Relaxed structures from a DFT study of Cl on C's site next to a vacancy of C in SiC (P63mc)

They can include metastable forms and reference structures, such as a clean host or a free molecule. Learned potentials proposed many of the starting structures, and made any amorphous part.

A periodic cell (C78ClSi80, charge +2, net moment 1 μB), relaxed in HSE06:
159
Lattice="-6.1558 10.6622 0 7.6948 -2.6655 -10.0772 -12.3116 -5.3311 0" pbc="T T T"
Si -4.583 -2.706 -10.073
Si 1.527 -2.673 -10.075
Si -1.546 -2.611 -10.069
Si -3.035 -0.006 -10.066
Si 4.614 2.63 -10.068
Si -1.578 2.662 -10.07
Si -3.124 5.32 -10.067
Si -0.115 -5.216 -9.961
Si -5.88 -0.19 -9.959
Si -4.667 2.596 -10.016
Si 2.797 5.148 -9.973
C -6.142 -5.33 -8.197
C -3.059 -5.319 -8.192
C -7.688 -2.67 -8.193
C -4.609 -2.666 -8.184
C 1.546 -2.651 -8.189
C 4.635 -2.666 -8.198
C -1.538 -2.639 -8.178
C -9.223 0.002 -8.184
C -6.139 -0.004 -8.164
C -3.074 0.01 -8.179
C -0.001 0.012 -8.193
C 3.084 0.005 -8.197
C -10.733 2.678 -8.211
C -7.594 2.73 -8.248
C -1.54 2.673 -8.186
C 1.537 2.671 -8.194
C -3.08 5.335 -8.185
C 0.002 5.334 -8.195
C -4.599 2.672 -8.148
C -6.143 5.411 -8.092
Si -4.597 -6.207 -7.566
Si -6.147 -3.562 -7.555
Si 1.539 -0.878 -7.58
Si 4.63 -0.888 -7.581
Si -9.172 1.828 -7.62
Si -0.003 1.782 -7.556
Si 3.078 1.779 -7.572
Si -1.544 4.449 -7.555
Si -3.071 7.114 -7.573
Si 0.027 7.115 -7.582
Si -3.064 -3.548 -7.548
Si 0.004 -3.503 -7.521
Si -7.686 -0.91 -7.55
Si -4.582 -0.903 -7.517
Si -1.532 -0.874 -7.544
Si -6.134 1.803 -7.54
Si -3.062 1.783 -7.535
Si 1.519 4.439 -7.535
Si -7.672 4.477 -7.528
Si -4.617 4.469 -7.535
C -7.692 -6.223 -5.688
C -6.16 -3.556 -5.658
C -9.235 -3.543 -5.684
C -3.081 -3.549 -5.654
C -10.768 -0.882 -5.663
C -7.691 -0.891 -5.665
C -1.54 -0.878 -5.652
C 1.528 -0.888 -5.691
C -12.288 1.774 -5.688
C -9.207 1.788 -5.708
C -6.152 1.773 -5.653
C 0.002 1.783 -5.663
C -10.772 4.448 -5.669
C -1.537 4.447 -5.661
C -3.077 7.108 -5.674
C -4.613 -0.89 -5.641
C -3.073 1.779 -5.648
C -4.62 4.446 -5.646
C -7.7 4.451 -5.642
C -6.172 7.126 -5.64
Si -9.225 0.016 -5.056
Si 3.07 0.009 -5.128
Si -10.752 2.669 -5.066
Si -4.635 7.994 -5.091
Si -1.515 7.984 -5.106
Si -6.16 -5.334 -5.049
Si -7.699 -2.671 -5.038
Si -4.621 -2.67 -5.025
Si -1.551 -2.653 -5.027
Si -6.155 -0.001 -5.026
Si -3.074 0.006 -5.022
Si 0 0.007 -5.043
Si -7.688 2.671 -5.039
Si -4.615 2.665 -5.031
Si -1.536 2.668 -5.035
Si 1.54 2.672 -5.046
Si -9.239 5.338 -5.031
Si -6.163 5.338 -5.035
Si -3.078 5.329 -5.042
Si 0.004 5.333 -5.047
C -9.269 -5.348 -3.243
C -10.767 -2.658 -3.165
C -12.308 0 -3.156
C -9.233 0.013 -3.168
C -13.835 2.646 -3.187
C -10.769 2.663 -3.169
C -7.7 2.666 -3.152
C -4.64 7.976 -3.178
C -7.719 -2.68 -3.136
C -4.636 -2.672 -3.137
C -6.165 -0.013 -3.139
C -3.079 -0.003 -3.138
C 0.006 0.001 -3.147
C -4.622 2.659 -3.144
C -1.537 2.663 -3.149
C -12.336 5.318 -3.139
C -9.255 5.335 -3.141
C -6.17 5.33 -3.146
C -3.081 5.325 -3.144
C -7.708 7.998 -3.14
Si -15.399 3.534 -2.898
Si -7.758 -4.483 -2.568
Si -10.766 -4.428 -2.536
Si -12.309 -1.783 -2.528
Si -9.243 -1.754 -2.516
Si -6.181 -1.793 -2.503
Si -3.097 -1.78 -2.514
Si -13.848 0.865 -2.538
Si -10.768 0.892 -2.528
Si -7.698 0.892 -2.519
Si -4.622 0.879 -2.515
Si -1.535 0.887 -2.519
Si -12.299 3.543 -2.541
Si -6.162 3.547 -2.524
Si -3.08 3.539 -2.521
Si -9.235 3.556 -2.526
Si -10.8 6.217 -2.511
Si -7.714 6.218 -2.52
Si -4.63 6.195 -2.537
Si -6.173 8.888 -2.537
C -10.62 -4.415 -0.658
C -12.31 -1.79 -0.633
C -6.21 -1.81 -0.608
C -9.279 -1.667 -0.63
C -13.845 0.845 -0.631
C -10.783 0.909 -0.627
C -7.694 0.902 -0.625
C -4.612 0.872 -0.622
C -1.489 0.874 -0.627
Cl -15.393 3.544 -0.645
C -12.289 3.515 -0.633
C -6.159 3.539 -0.63
C -3.076 3.537 -0.628
C -9.231 3.56 -0.629
C -10.856 6.204 -0.617
C -7.725 6.217 -0.624
C -4.638 6.174 -0.633
C -9.269 8.874 -0.622
C -6.17 8.882 -0.633
Si -14.865 6.006 -0.051
Si -10.753 -2.639 -0.01
Si -3.06 -0.007 -0.006
Si -7.694 2.667 -0.001
Si -4.618 2.651 -0.006
Si -1.528 2.653 -0.006
Si -6.203 5.288 0
Si -18.369 5.352 -0.01
Si -7.748 7.992 -0.001

A periodic cell (C78ClSi80, charge +1), relaxed in HSE06:
159
Lattice="-6.1558 10.6622 0 7.6948 -2.6655 -10.0772 -12.3116 -5.3311 0" pbc="T T T"
Si -4.58 -2.708 -10.073
Si -1.546 -2.622 -10.072
Si -3.039 -0.006 -10.064
Si 4.616 2.633 -10.069
Si -1.59 2.664 -10.068
Si -3.124 5.314 -10.068
Si -0.084 -5.224 -9.983
Si -5.876 -0.183 -9.96
Si -4.713 2.61 -9.97
Si 2.802 5.155 -9.976
C -6.143 -5.331 -8.199
C -3.058 -5.326 -8.195
C -7.687 -2.669 -8.195
C -4.608 -2.669 -8.184
C 1.545 -2.656 -8.193
C 4.634 -2.667 -8.198
C -1.536 -2.646 -8.179
C -9.224 0.003 -8.185
C -6.136 -0.006 -8.163
C -3.069 0.004 -8.173
C -0.002 0.01 -8.195
C 3.083 0.003 -8.2
C -10.733 2.677 -8.211
C -7.593 2.721 -8.245
C -1.537 2.669 -8.18
C 1.537 2.671 -8.196
C -3.08 5.332 -8.182
C 0.002 5.333 -8.194
C -4.574 2.654 -8.103
C -6.142 5.4 -8.103
Si -4.596 -6.21 -7.566
Si -6.147 -3.563 -7.555
Si -3.063 -3.558 -7.552
Si -7.685 -0.905 -7.554
Si 1.535 -0.883 -7.586
Si 4.63 -0.888 -7.582
Si -9.158 1.837 -7.623
Si -0.002 1.78 -7.556
Si 3.078 1.78 -7.575
Si -1.544 4.445 -7.554
Si -3.072 7.111 -7.574
Si 0.03 7.116 -7.583
Si 0.003 -3.517 -7.528
Si -4.582 -0.905 -7.516
Si -1.533 -0.882 -7.545
Si -6.138 1.809 -7.536
Si -3.057 1.776 -7.517
Si 1.521 4.441 -7.537
Si -7.67 4.454 -7.545
Si -4.616 4.456 -7.533
C -7.695 -6.222 -5.691
C -6.163 -3.555 -5.661
C -3.083 -3.552 -5.655
C -9.238 -3.541 -5.692
C -10.77 -0.881 -5.664
C -7.694 -0.886 -5.673
C -1.542 -0.884 -5.653
C 1.521 -0.892 -5.704
C -12.292 1.774 -5.687
C -9.214 1.789 -5.704
C 0.003 1.781 -5.663
C -10.779 4.45 -5.666
C -1.538 4.445 -5.658
C -3.078 7.108 -5.674
C -4.615 -0.892 -5.639
C -6.151 1.771 -5.644
C -3.065 1.772 -5.632
C -4.62 4.446 -5.641
C -7.703 4.451 -5.646
C -6.174 7.121 -5.644
Si -9.227 0.018 -5.056
Si 3.061 0.008 -5.135
Si -10.756 2.671 -5.062
Si -4.638 7.993 -5.094
Si -1.517 7.988 -5.102
Si -6.169 -5.33 -5.033
Si -7.702 -2.665 -5.041
Si -4.625 -2.674 -5.025
Si -1.553 -2.658 -5.029
Si -6.158 0 -5.026
Si -3.074 0 -5.017
Si -0.002 0.003 -5.045
Si -7.691 2.671 -5.042
Si -4.614 2.662 -5.029
Si -1.533 2.665 -5.029
Si 1.541 2.671 -5.046
Si -9.243 5.335 -5.03
Si -6.167 5.335 -5.036
Si -3.08 5.329 -5.04
Si 0.003 5.334 -5.045
C -9.291 -5.347 -3.276
C -10.768 -2.657 -3.168
C -7.724 -2.666 -3.161
C -12.31 0.002 -3.154
C -9.238 0.017 -3.167
C -0.003 -0.002 -3.152
C -13.841 2.652 -3.184
C -10.778 2.669 -3.164
C -7.704 2.668 -3.151
C -4.645 7.976 -3.181
C -4.64 -2.675 -3.137
C -6.168 -0.011 -3.14
C -3.083 -0.006 -3.134
C -4.622 2.66 -3.142
C -1.536 2.664 -3.145
C -12.359 5.33 -3.13
C -9.265 5.336 -3.138
C -6.174 5.33 -3.145
C -3.082 5.327 -3.142
C -7.712 7.995 -3.141
Si -15.406 3.547 -2.902
Si -7.813 -4.463 -2.525
Si -10.772 -4.432 -2.533
Si -12.305 -1.783 -2.524
Si -9.24 -1.755 -2.519
Si -6.189 -1.795 -2.512
Si -3.102 -1.784 -2.512
Si -13.849 0.871 -2.536
Si -10.771 0.897 -2.525
Si -7.701 0.893 -2.52
Si -4.625 0.879 -2.515
Si -1.538 0.884 -2.516
Si -6.165 3.547 -2.524
Si -3.079 3.54 -2.519
Si -12.308 3.559 -2.525
Si -9.241 3.558 -2.523
Si -10.821 6.213 -2.498
Si -7.722 6.216 -2.518
Si -4.634 6.197 -2.538
Si -6.177 8.888 -2.538
C -10.629 -4.422 -0.667
C -12.303 -1.792 -0.63
C -6.195 -1.797 -0.616
C -9.269 -1.677 -0.629
C -13.843 0.847 -0.629
C -10.779 0.906 -0.624
C -7.694 0.901 -0.625
C -4.612 0.876 -0.623
C -1.495 0.872 -0.626
C -12.28 3.515 -0.62
C -6.16 3.54 -0.629
C -3.074 3.539 -0.627
Cl -15.393 3.55 -0.644
C -9.232 3.56 -0.626
C -10.861 6.2 -0.603
C -7.728 6.216 -0.622
C -4.638 6.177 -0.633
C -9.268 8.873 -0.621
C -6.172 8.882 -0.635
Si -14.693 5.994 -0.182
Si -13.835 -2.679 -0.007
Si -10.741 -2.665 -0.017
Si -6.164 -0.006 -0.002
Si -3.061 -0.007 -0.007
Si -7.697 2.666 -0.003
Si -4.617 2.653 -0.007
Si -6.204 5.29 -0.002
Si -18.359 5.36 -0.016
Si -7.746 7.992 -0.001

A periodic cell (C78ClSi80, net moment 1 μB), relaxed in HSE06:
159
Lattice="-6.1558 10.6622 0 7.6948 -2.6655 -10.0772 -12.3116 -5.3311 0" pbc="T T T"
Si 0.002 -5.309 -10.056
Si -4.615 -2.665 -10.075
Si -7.719 2.679 -10.057
Si -1.517 2.675 -10.052
Si 1.541 2.667 -10.076
Si 3.037 5.328 -10.075
Si -3.072 5.356 -10.054
Si -6.416 -0.136 -9.961
Si -2.821 -0.136 -9.964
Si -4.617 3.207 -9.861
C -6.153 -5.337 -8.216
C -3.064 -5.325 -8.219
C -7.696 -2.676 -8.189
C -4.617 -2.671 -8.191
C -1.536 -2.663 -8.192
C 1.54 -2.665 -8.193
C 4.617 -2.668 -8.217
C -9.239 -0.008 -8.186
C -6.175 -0.013 -8.151
C -3.065 -0.008 -8.154
C 0.004 0.001 -8.188
C 3.065 0.006 -8.221
C -10.771 2.654 -8.214
C -7.7 2.662 -8.179
C -1.532 2.666 -8.17
C 1.539 2.666 -8.187
C -6.166 5.348 -8.167
C -3.061 5.348 -8.166
C 0 5.334 -8.19
C -4.617 2.659 -8.111
Si -4.594 -6.228 -7.611
Si -6.157 -3.575 -7.561
Si -3.071 -3.563 -7.561
Si 1.543 -0.892 -7.563
Si 4.598 -0.893 -7.613
Si -9.24 1.773 -7.555
Si 3.072 1.768 -7.56
Si -7.693 4.449 -7.554
Si 1.53 4.443 -7.552
Si -3.071 7.118 -7.554
Si -0.002 7.117 -7.566
Si 0.002 -3.55 -7.547
Si -7.727 -0.915 -7.519
Si -4.619 -0.913 -7.54
Si -1.511 -0.904 -7.526
Si -6.168 1.781 -7.534
Si -3.066 1.784 -7.533
Si 0.006 1.777 -7.547
Si -4.612 4.477 -7.543
Si -1.534 4.455 -7.544
C -7.747 -6.228 -5.762
C -10.718 4.426 -5.761
C -9.243 -3.557 -5.667
C -6.157 -3.596 -5.658
C -3.071 -3.564 -5.668
C -10.778 -0.882 -5.66
C -4.621 -0.914 -5.655
C -1.54 -0.895 -5.651
C 1.525 -0.889 -5.672
C -12.313 1.798 -5.674
C -9.226 1.765 -5.671
C -6.153 1.763 -5.652
C -3.073 1.77 -5.65
C 0 1.777 -5.658
C -7.678 4.434 -5.664
C -1.534 4.45 -5.653
C -6.156 7.111 -5.657
C -3.082 7.116 -5.668
C -7.7 -0.916 -5.64
C -4.606 4.452 -5.646
Si -6.154 -5.432 -5.165
Si 3.064 -0.004 -5.054
Si -10.759 2.685 -5.052
Si -9.218 5.319 -5.051
Si -1.549 8.027 -5.053
Si -7.693 -2.707 -5.022
Si -4.621 -2.71 -5.027
Si -1.539 -2.675 -5.032
Si -12.311 0.028 -5.04
Si -9.237 -0.001 -5.031
Si -6.158 -0.018 -5.03
Si -3.084 -0.012 -5.031
Si -0.004 0.002 -5.034
Si -7.692 2.657 -5.038
Si -4.613 2.669 -5.037
Si -1.535 2.673 -5.034
Si 1.536 2.672 -5.038
Si -6.145 5.332 -5.034
Si -3.071 5.349 -5.034
Si -4.618 8 -5.039
C -9.331 -5.324 -3.162
C -10.786 -2.645 -3.151
C -3.094 -0.02 -3.151
C -0.032 0.008 -3.152
C -4.604 2.669 -3.151
C -1.536 2.68 -3.15
C -13.828 2.809 -3.183
C -10.782 2.785 -3.186
C -9.14 5.323 -3.159
C -7.69 -2.725 -3.141
C -4.634 -2.745 -3.143
C -9.244 0.02 -3.146
C -6.156 -0.029 -3.149
C -12.309 0.053 -3.147
C -7.672 2.654 -3.15
Si -12.315 4.363 -3.07
C -6.124 5.333 -3.148
C -3.046 5.378 -3.145
C -7.695 7.993 -3.148
C -4.631 8.001 -3.15
Si -13.818 1.008 -2.55
Si -10.788 0.992 -2.552
Si -15.402 3.572 -2.552
Si -9.218 3.555 -2.553
Si -7.751 -4.562 -2.498
Si -10.815 -4.427 -2.527
Si -9.231 -1.782 -2.525
Si -6.157 -1.824 -2.519
Si -3.094 -1.812 -2.518
Si -12.313 -1.738 -2.528
Si -7.688 0.88 -2.527
Si -4.622 0.88 -2.526
Si -1.559 0.891 -2.527
Si -6.144 3.556 -2.53
Si -3.065 3.581 -2.531
Si -10.721 6.083 -2.492
Si -7.657 6.219 -2.521
Si -4.602 6.23 -2.526
Si -6.167 8.892 -2.527
C -10.785 -4.437 -0.631
C -12.309 -1.759 -0.635
C -9.231 -1.768 -0.634
C -6.153 -1.77 -0.63
C -13.859 0.887 -0.63
C -10.762 0.887 -0.631
C -7.688 0.89 -0.628
C -4.617 0.89 -0.634
C -1.542 0.897 -0.638
Cl -12.314 3.549 -0.612
C -15.419 3.563 -0.625
C -9.205 3.561 -0.625
C -6.147 3.562 -0.636
C -3.078 3.553 -0.638
C -13.914 6.246 -0.599
C -10.709 6.245 -0.596
C -7.685 6.22 -0.621
C -4.617 6.221 -0.625
C -9.231 8.894 -0.63
C -6.169 8.887 -0.633
Si -10.766 -2.657 -0.018
Si -9.211 -0.018 -0.007
Si -6.149 -0.001 -0.007
Si -3.076 0.002 -0.018
Si -0.009 0.002 -0.014
Si -7.656 2.662 -0.001
Si -4.618 2.665 -0.02
Si -1.535 2.67 -0.019
Si -3.097 5.307 -0.005
Si -7.704 7.999 -0.001

A periodic cell (C78ClSi80, charge -1), relaxed in HSE06:
159
Lattice="-6.1558 10.6622 0 7.6948 -2.6655 -10.0772 -12.3116 -5.3311 0" pbc="T T T"
Si -1.542 -2.621 -10.075
Si -3.04 -0.006 -10.067
Si -1.592 2.663 -10.075
Si -3.114 5.317 -10.071
Si -0.086 -5.231 -9.985
Si -5.909 -0.158 -9.985
Si -4.715 2.61 -9.976
Si 1.499 2.713 -10.042
Si 0.017 5.294 -10.047
Si 2.484 4.978 -9.832
C -6.141 -5.33 -8.2
C -3.058 -5.325 -8.197
C -7.688 -2.664 -8.196
C -4.606 -2.669 -8.185
C 1.547 -2.654 -8.194
C 4.634 -2.662 -8.199
C -1.537 -2.648 -8.181
C -6.126 -0.004 -8.172
C -3.066 0.003 -8.174
C -0.007 0.001 -8.195
C 3.089 0.001 -8.2
C 1.534 2.621 -8.16
C -10.729 2.672 -8.214
C -7.588 2.733 -8.245
C -1.538 2.667 -8.181
C -3.091 5.33 -8.183
C -0.043 5.352 -8.162
C -9.182 0.03 -8.14
C -4.574 2.653 -8.105
C -6.144 5.405 -8.103
Si -4.595 -6.217 -7.574
Si -6.15 -3.558 -7.56
Si -3.065 -3.558 -7.556
Si -7.686 -0.887 -7.556
Si 1.539 -0.878 -7.587
Si 4.63 -0.889 -7.587
Si -9.145 1.825 -7.625
Si 0.002 1.772 -7.552
Si 3.074 1.776 -7.57
Si 1.525 4.441 -7.638
Si -3.068 7.11 -7.576
Si 0.025 7.112 -7.579
Si 0.006 -3.515 -7.529
Si -4.585 -0.9 -7.528
Si -1.533 -0.884 -7.549
Si -6.141 1.806 -7.542
Si -3.055 1.778 -7.52
Si -7.669 4.457 -7.548
Si -4.62 4.455 -7.538
Si -1.55 4.451 -7.55
C -7.694 -6.222 -5.693
C -6.159 -3.555 -5.662
C -3.081 -3.551 -5.659
C -9.231 -3.544 -5.684
C -10.776 -0.885 -5.69
C -7.687 -0.889 -5.668
C -1.541 -0.884 -5.656
C 1.524 -0.89 -5.705
C -12.29 1.778 -5.681
C -9.212 1.796 -5.698
C -0.004 1.78 -5.66
C -10.779 4.449 -5.673
C -1.542 4.439 -5.657
C -3.076 7.108 -5.676
C -4.613 -0.892 -5.644
C -6.152 1.77 -5.645
C -3.068 1.77 -5.631
C -4.622 4.446 -5.644
C -7.701 4.454 -5.648
C -6.169 7.125 -5.645
Si -9.239 0.011 -5.076
Si 3.064 0.007 -5.126
Si -10.754 2.67 -5.062
Si 1.54 2.684 -5.061
Si 0.013 5.325 -5.06
Si -4.631 7.997 -5.082
Si -1.516 7.988 -5.096
Si -6.168 -5.331 -5.038
Si -7.699 -2.664 -5.039
Si -4.622 -2.672 -5.026
Si -1.549 -2.657 -5.026
Si -6.159 -0.002 -5.027
Si -3.073 -0.002 -5.016
Si -0.001 0.007 -5.048
Si -7.692 2.672 -5.04
Si -4.616 2.663 -5.028
Si -1.534 2.664 -5.026
Si -9.244 5.333 -5.036
Si -6.165 5.338 -5.032
Si -3.076 5.326 -5.044
C -9.285 -5.351 -3.271
C -10.766 -2.657 -3.173
C -7.719 -2.666 -3.159
C -12.307 0.001 -3.159
C -9.235 0.017 -3.174
C 0 0.003 -3.164
C -13.837 2.651 -3.186
C -10.775 2.67 -3.164
C -9.267 5.334 -3.151
C -3.076 5.326 -3.158
C -4.637 7.98 -3.182
C -4.636 -2.674 -3.138
C -6.163 -0.009 -3.139
C -3.08 -0.008 -3.133
C -7.698 2.673 -3.149
C -4.621 2.664 -3.14
C -1.535 2.664 -3.143
C -12.356 5.328 -3.137
C -6.17 5.335 -3.148
C -7.707 7.996 -3.146
Si -15.4 3.545 -2.839
Si -7.809 -4.464 -2.521
Si -10.768 -4.432 -2.535
Si -12.302 -1.782 -2.526
Si -9.239 -1.754 -2.523
Si -6.185 -1.794 -2.508
Si -3.093 -1.788 -2.494
Si -13.847 0.87 -2.537
Si -10.768 0.895 -2.529
Si -7.7 0.895 -2.522
Si -4.621 0.882 -2.51
Si -1.532 0.884 -2.514
Si -3.077 3.546 -2.517
Si -12.306 3.558 -2.524
Si -9.239 3.559 -2.522
Si -6.163 3.559 -2.504
Si -10.819 6.212 -2.5
Si -7.724 6.215 -2.517
Si -4.62 6.201 -2.526
Si -6.169 8.896 -2.527
C -10.624 -4.414 -0.67
Cl -15.384 3.541 -0.651
C -4.598 6.153 -0.665
C -6.184 8.928 -0.665
C -12.301 -1.789 -0.631
C -6.196 -1.796 -0.614
C -9.268 -1.675 -0.631
C -13.832 0.849 -0.631
C -10.774 0.905 -0.626
C -7.692 0.904 -0.626
C -4.608 0.88 -0.62
C -1.493 0.877 -0.626
C -12.271 3.516 -0.623
C -3.069 3.541 -0.627
C -9.233 3.555 -0.626
C -6.163 3.561 -0.617
C -10.868 6.2 -0.606
C -7.765 6.199 -0.644
C -9.26 8.861 -0.611
Si -14.694 5.98 -0.179
Si -10.741 -2.664 -0.021
Si -12.277 -0.035 0.001
Si -6.161 -0.004 -0.005
Si -3.054 -0.02 -0.009
Si -7.687 2.678 -0.005
Si -4.624 2.669 -0.009
Si -1.527 2.652 -0.01
Si -18.353 5.347 -0.027
Si -3.083 5.312 -0.003
